Relaxed structures: Cmme Pb2OClF(010) on Fd-3m Si(100)

4 cells of Pb2OClF(010) on 9 of Si(100), with [100] along [011]; the film is strained by +0.6% and +0.4% in the plane and −0.2% along its normal. The learned potential PET-MAD placed the film on the substrate, for up to three pairs of terminations. DFT then relaxed up to 6 Å on each side of the interface, with the rest of the substrate held and the rest of the film rigid, and the same atoms of each slab alone.

The interface (24 Cl, 24 F, 18 H, 24 O, 48 Pb and 153 Si atoms), relaxed in r2SCAN+rVV10:
291
Lattice="11.5209 0 0 0 11.5209 0 0 0 56" pbc="T T F"
H 1.923 1.66 6.769
H 5.763 1.66 6.769
H 9.603 1.66 6.769
H 1.923 5.5 6.769
H 5.763 5.5 6.769
H 9.603 5.5 6.769
H 1.923 9.34 6.769
H 5.763 9.34 6.769
H 9.603 9.34 6.769
H 1.915 3.691 7.919
H 5.755 3.691 7.919
H 9.595 3.691 7.919
H 1.915 7.531 7.919
H 5.755 7.531 7.919
H 9.595 7.531 7.919
H 1.915 11.371 7.919
H 5.755 11.371 7.919
H 9.595 11.371 7.919
Si 1.92 2.223 8.142
Si 5.76 2.223 8.142
Si 9.6 2.223 8.142
Si 1.92 6.063 8.142
Si 5.76 6.063 8.142
Si 9.6 6.063 8.142
Si 1.92 9.904 8.142
Si 5.76 9.904 8.142
Si 9.6 9.904 8.142
Si 3.839 1.896 9.434
Si 7.679 1.896 9.434
Si 11.52 1.896 9.434
Si 3.839 5.736 9.434
Si 7.679 5.736 9.434
Si 11.52 5.736 9.434
Si 3.839 9.576 9.434
Si 7.679 9.576 9.434
Si 11.52 9.576 9.434
Si 0 3.818 10.79
Si 3.841 3.818 10.79
Si 7.681 3.818 10.79
Si 0 7.658 10.79
Si 3.841 7.658 10.79
Si 7.681 7.658 10.79
Si 0 11.498 10.79
Si 3.841 11.498 10.79
Si 7.681 11.498 10.79
Si 1.92 0.002 12.146
Si 5.76 0.002 12.146
Si 9.6 0.002 12.146
Si 1.92 3.842 12.146
Si 5.76 3.842 12.146
Si 9.6 3.842 12.146
Si 1.92 7.683 12.146
Si 5.76 7.683 12.146
Si 9.6 7.683 12.146
Si 1.92 1.92 13.501
Si 5.76 1.92 13.501
Si 9.601 1.92 13.501
Si 1.92 5.76 13.501
Si 5.76 5.76 13.501
Si 9.601 5.76 13.501
Si 1.92 9.601 13.501
Si 5.76 9.601 13.501
Si 9.601 9.601 13.501
Si 0 1.92 14.858
Si 3.84 1.92 14.858
Si 7.681 1.92 14.858
Si 0 5.76 14.858
Si 3.84 5.76 14.858
Si 7.681 5.76 14.858
Si 0 9.601 14.858
Si 3.84 9.601 14.858
Si 7.681 9.601 14.858
Si 0 0 16.216
Si 3.84 0 16.216
Si 7.681 0 16.216
Si 0 3.84 16.216
Si 3.84 3.84 16.216
Si 7.681 3.84 16.216
Si 0 7.681 16.216
Si 3.84 7.681 16.216
Si 7.681 7.681 16.216
Si 1.92 0 17.574
Si 5.76 0 17.574
Si 9.601 0 17.574
Si 1.92 3.84 17.574
Si 5.76 3.84 17.574
Si 9.601 3.84 17.574
Si 1.92 7.681 17.574
Si 5.76 7.681 17.574
Si 9.601 7.681 17.574
Si 1.92 1.92 18.932
Si 5.76 1.92 18.932
Si 9.601 1.92 18.932
Si 1.92 5.76 18.932
Si 5.76 5.76 18.932
Si 9.601 5.76 18.932
Si 1.92 9.601 18.932
Si 5.76 9.601 18.932
Si 9.601 9.601 18.932
Si 0 1.92 20.289
Si 3.84 1.92 20.289
Si 7.681 1.92 20.289
Si 0 5.76 20.289
Si 3.84 5.76 20.289
Si 7.681 5.76 20.289
Si 0 9.601 20.289
Si 3.84 9.601 20.289
Si 7.681 9.601 20.289
Si 0 0 21.647
Si 3.84 0 21.647
Si 7.681 0 21.647
Si 0 3.84 21.647
Si 3.84 3.84 21.647
Si 7.681 3.84 21.647
Si 0 7.681 21.647
Si 3.84 7.681 21.647
Si 7.681 7.681 21.647
Si 1.92 0 23.005
Si 5.76 0 23.005
Si 9.601 0 23.005
Si 1.92 3.84 23.005
Si 5.76 3.84 23.005
Si 9.601 3.84 23.005
Si 1.92 7.681 23.005
Si 5.76 7.681 23.005
Si 9.601 7.681 23.005
Si 1.92 1.92 24.363
Si 5.76 1.92 24.363
Si 9.601 1.92 24.363
Si 1.92 5.76 24.363
Si 5.76 5.76 24.363
Si 9.601 5.76 24.363
Si 1.92 9.601 24.363
Si 5.76 9.601 24.363
Si 9.601 9.601 24.363
Si 3.862 9.592 25.633
Si 3.838 1.942 25.658
Si 3.841 5.748 25.672
Si 0.002 9.594 25.7
Si 7.665 1.896 25.779
Si 11.517 1.944 25.755
Si 11.516 5.736 25.76
Si 7.667 5.806 25.788
Si 7.669 9.583 25.796
Si 3.948 7.692 26.944
Si 3.909 11.518 26.913
Si 3.76 3.831 27.029
Si 7.604 3.851 27.11
Si 11.512 7.696 27.071
Si 11.504 11.499 27.054
Si 11.415 3.837 27.205
Si 7.682 11.493 27.2
Si 7.678 7.704 27.269
Si 2.02 7.715 28.233
Si 2.003 11.472 28.229
Si 5.639 3.88 28.424
Si 1.876 3.838 28.52
Si 5.662 11.47 28.484
Si 9.669 11.47 28.521
Si 9.432 3.83 28.572
Si 5.641 7.689 28.579
Si 9.704 7.737 28.579
Si 2.689 1.825 29.432
Si 2.734 5.839 29.415
Si 2.706 9.6 29.399
Si 5.059 1.935 29.56
Si 5.073 5.707 29.783
Si 9.912 1.884 29.855
Si 9.902 5.762 29.894
Si 5.045 9.637 29.901
Si 10.108 9.641 29.972
Cl 8.015 1.16 31.014
Cl 8.006 6.478 31.017
Cl 2.045 1.127 31.402
Cl 2.013 6.558 31.386
Pb 5.031 0.594 32.54
Pb 7.873 3.951 32.641
Pb 7.919 9.665 32.642
Pb 10.72 0.7 32.687
Pb 5.011 6.57 32.69
Pb 10.726 6.561 32.726
Pb 2.101 3.951 32.754
Pb 2.083 9.653 32.75
F 6.408 2.317 33.837
F 3.607 2.324 33.905
F 9.31 2.335 33.924
O 6.432 5.197 33.913
O 3.569 10.97 33.915
O 6.447 10.969 33.92
F 0.656 2.338 33.986
O 0.656 5.189 34.003
O 3.574 5.204 33.962
O 9.304 5.185 33.954
F 9.229 8.146 34.029
F 6.527 8.16 34.036
O 0.689 10.949 34.019
O 9.272 10.933 33.988
F 0.724 8.132 34.103
F 3.467 8.16 34.075
Pb 2.144 0.724 35.241
Pb 7.844 0.725 35.217
Pb 5.009 3.905 35.207
Pb 10.729 3.934 35.271
Pb 2.117 6.472 35.307
Pb 7.86 6.472 35.263
Pb 5.014 9.716 35.262
Pb 10.737 9.715 35.319
Cl 4.995 0.726 37.078
Cl 10.755 0.726 37.078
Cl 2.111 3.936 37.078
Cl 7.872 3.936 37.078
Cl 4.995 6.487 37.078
Cl 10.755 6.487 37.078
Cl 2.111 9.696 37.078
Cl 7.872 9.696 37.078
Pb 2.123 0.725 38.892
Pb 7.883 0.725 38.892
Pb 4.984 3.937 38.891
Pb 10.744 3.937 38.891
Pb 2.123 6.485 38.892
Pb 7.883 6.485 38.892
Pb 4.984 9.697 38.891
Pb 10.744 9.697 38.891
F 0.671 2.328 40.186
F 3.551 2.333 40.187
F 6.431 2.328 40.186
F 9.311 2.333 40.187
O 0.673 5.21 40.182
O 3.555 5.213 40.195
O 6.434 5.21 40.182
O 9.315 5.213 40.195
F 0.671 8.089 40.186
F 3.551 8.094 40.187
F 6.431 8.089 40.186
F 9.311 8.094 40.187
O 0.673 10.971 40.182
O 3.555 10.973 40.195
O 6.434 10.971 40.182
O 9.315 10.973 40.195
Pb 5.003 0.725 41.483
Pb 10.763 0.725 41.483
Pb 2.104 3.936 41.483
Pb 7.864 3.936 41.483
Pb 5.003 6.485 41.483
Pb 10.763 6.485 41.483
Pb 2.104 9.697 41.483
Pb 7.864 9.697 41.483
Cl 2.115 0.726 43.296
Cl 7.875 0.726 43.296
Cl 4.991 3.936 43.296
Cl 10.752 3.936 43.296
Cl 2.115 6.487 43.296
Cl 7.875 6.487 43.296
Cl 4.991 9.696 43.296
Cl 10.752 9.696 43.296
Pb 5 0.753 45.116
Pb 10.76 0.753 45.116
Pb 5 6.513 45.116
Pb 10.76 6.513 45.116
Pb 2.12 3.968 45.167
Pb 7.88 3.968 45.167
Pb 2.12 9.729 45.167
Pb 7.88 9.729 45.167
F 0.624 2.378 46.416
F 3.609 2.372 46.419
F 6.384 2.378 46.416
F 9.369 2.372 46.419
O 0.658 5.264 46.443
O 3.579 5.262 46.442
O 6.419 5.264 46.443
O 9.34 5.262 46.442
F 0.624 8.139 46.416
F 3.609 8.132 46.419
F 6.384 8.139 46.416
F 9.369 8.132 46.419
O 0.658 11.024 46.443
O 3.579 11.022 46.442
O 6.419 11.024 46.443
O 9.34 11.022 46.442
Pb 4.998 3.895 47.715
Pb 10.758 3.895 47.715
Pb 4.998 9.655 47.715
Pb 10.758 9.655 47.715
Pb 2.118 0.663 47.768
Pb 7.878 0.663 47.768
Pb 2.118 6.424 47.768
Pb 7.878 6.424 47.768
Cl 2.123 3.983 49.19
Cl 7.884 3.983 49.19
Cl 2.123 9.743 49.19
Cl 7.884 9.743 49.19

The strained slab of Cmme Pb2OClF(010) alone (24 Cl, 24 F, 24 O and 48 Pb atoms), relaxed in r2SCAN+rVV10:
120
Lattice="11.5209 0 0 0 11.5209 0 0 0 32" pbc="T T F"
Cl 2.077 0.673 7.054
Cl 7.836 0.673 7.053
Cl 2.076 6.434 7.054
Cl 7.837 6.434 7.053
Pb 2.076 3.996 8.44
Pb 7.837 3.997 8.439
Pb 2.076 9.757 8.439
Pb 7.837 9.757 8.438
Pb 4.956 0.757 8.489
Pb 10.716 0.757 8.489
Pb 4.956 6.518 8.49
Pb 10.716 6.518 8.49
F 0.575 2.277 9.782
F 3.577 2.277 9.783
F 6.336 2.277 9.782
F 9.337 2.278 9.782
O 0.612 5.147 9.762
O 3.54 5.147 9.762
O 6.373 5.147 9.762
O 9.3 5.147 9.762
F 0.575 8.038 9.782
F 3.577 8.038 9.782
F 6.335 8.038 9.782
F 9.338 8.039 9.782
O 0.613 10.907 9.761
O 3.54 10.907 9.762
O 6.373 10.907 9.761
O 9.3 10.907 9.761
Pb 2.076 0.688 11.029
Pb 7.836 0.688 11.029
Pb 2.076 6.449 11.029
Pb 7.836 6.449 11.029
Pb 4.957 3.897 11.087
Pb 10.717 3.897 11.087
Pb 4.956 9.657 11.087
Pb 10.717 9.657 11.087
Cl 4.961 0.716 12.887
Cl 10.721 0.716 12.887
Cl 2.077 3.925 12.887
Cl 7.838 3.925 12.887
Cl 4.961 6.477 12.887
Cl 10.721 6.477 12.887
Cl 2.077 9.686 12.887
Cl 7.838 9.686 12.887
Pb 2.088 0.714 14.701
Pb 7.849 0.714 14.701
Pb 4.95 3.927 14.7
Pb 10.71 3.927 14.7
Pb 2.088 6.475 14.701
Pb 7.849 6.475 14.701
Pb 4.95 9.687 14.7
Pb 10.71 9.687 14.7
F 0.637 2.318 15.995
F 3.517 2.323 15.996
F 6.397 2.318 15.995
F 9.277 2.323 15.996
O 0.639 5.2 15.991
O 3.521 5.203 16.004
O 6.399 5.2 15.991
O 9.281 5.203 16.004
F 0.637 8.079 15.995
F 3.517 8.083 15.996
F 6.397 8.079 15.995
F 9.277 8.083 15.996
O 0.639 10.96 15.991
O 3.521 10.963 16.004
O 6.399 10.96 15.991
O 9.281 10.963 16.004
Pb 4.968 0.715 17.293
Pb 10.729 0.715 17.293
Pb 2.07 3.926 17.292
Pb 7.83 3.926 17.292
Pb 4.968 6.475 17.293
Pb 10.729 6.475 17.293
Pb 2.07 9.687 17.292
Pb 7.83 9.687 17.292
Cl 2.08 0.716 19.106
Cl 7.841 0.716 19.106
Cl 4.957 3.925 19.105
Cl 10.718 3.925 19.105
Cl 2.08 6.477 19.106
Cl 7.841 6.477 19.106
Cl 4.957 9.686 19.105
Cl 10.718 9.686 19.105
Pb 4.965 0.743 20.925
Pb 10.726 0.743 20.925
Pb 4.965 6.503 20.925
Pb 10.726 6.503 20.925
Pb 2.086 3.958 20.976
Pb 7.846 3.958 20.976
Pb 2.086 9.719 20.976
Pb 7.846 9.719 20.976
F 0.589 2.368 22.225
F 3.575 2.362 22.228
F 6.35 2.368 22.225
F 9.335 2.362 22.228
F 0.589 8.129 22.225
F 3.575 8.122 22.228
F 6.35 8.129 22.225
F 9.335 8.122 22.228
O 0.624 5.253 22.252
O 3.545 5.252 22.251
O 6.385 5.253 22.252
O 9.306 5.252 22.251
O 0.624 11.014 22.252
O 3.545 11.012 22.251
O 6.385 11.014 22.252
O 9.306 11.012 22.251
Pb 4.964 3.885 23.524
Pb 10.724 3.885 23.524
Pb 4.964 9.645 23.524
Pb 10.724 9.645 23.524
Pb 2.084 0.653 23.577
Pb 7.844 0.653 23.577
Pb 2.084 6.414 23.577
Pb 7.844 6.414 23.577
Cl 2.089 3.973 24.999
Cl 7.85 3.973 24.999
Cl 2.089 9.733 24.999
Cl 7.85 9.733 24.999
